Relaxed structures from a DFT study of Nb2N (P-31m)

They can include metastable forms and reference structures, such as a clean host or a free molecule. Learned potentials proposed many of the starting structures, and made any amorphous part.

A crystal (Nb2N), relaxed in rev-vdW-DF2:
{"group": "P-31m", "cell": {"a": 5.298, "c": 4.975}, "sites": [["N", "1a", 0, 0, 0], ["N", "2d", "1/3", "2/3", 0.5], ["Nb", "6k", 0, 0.3335, 0.7515]]}
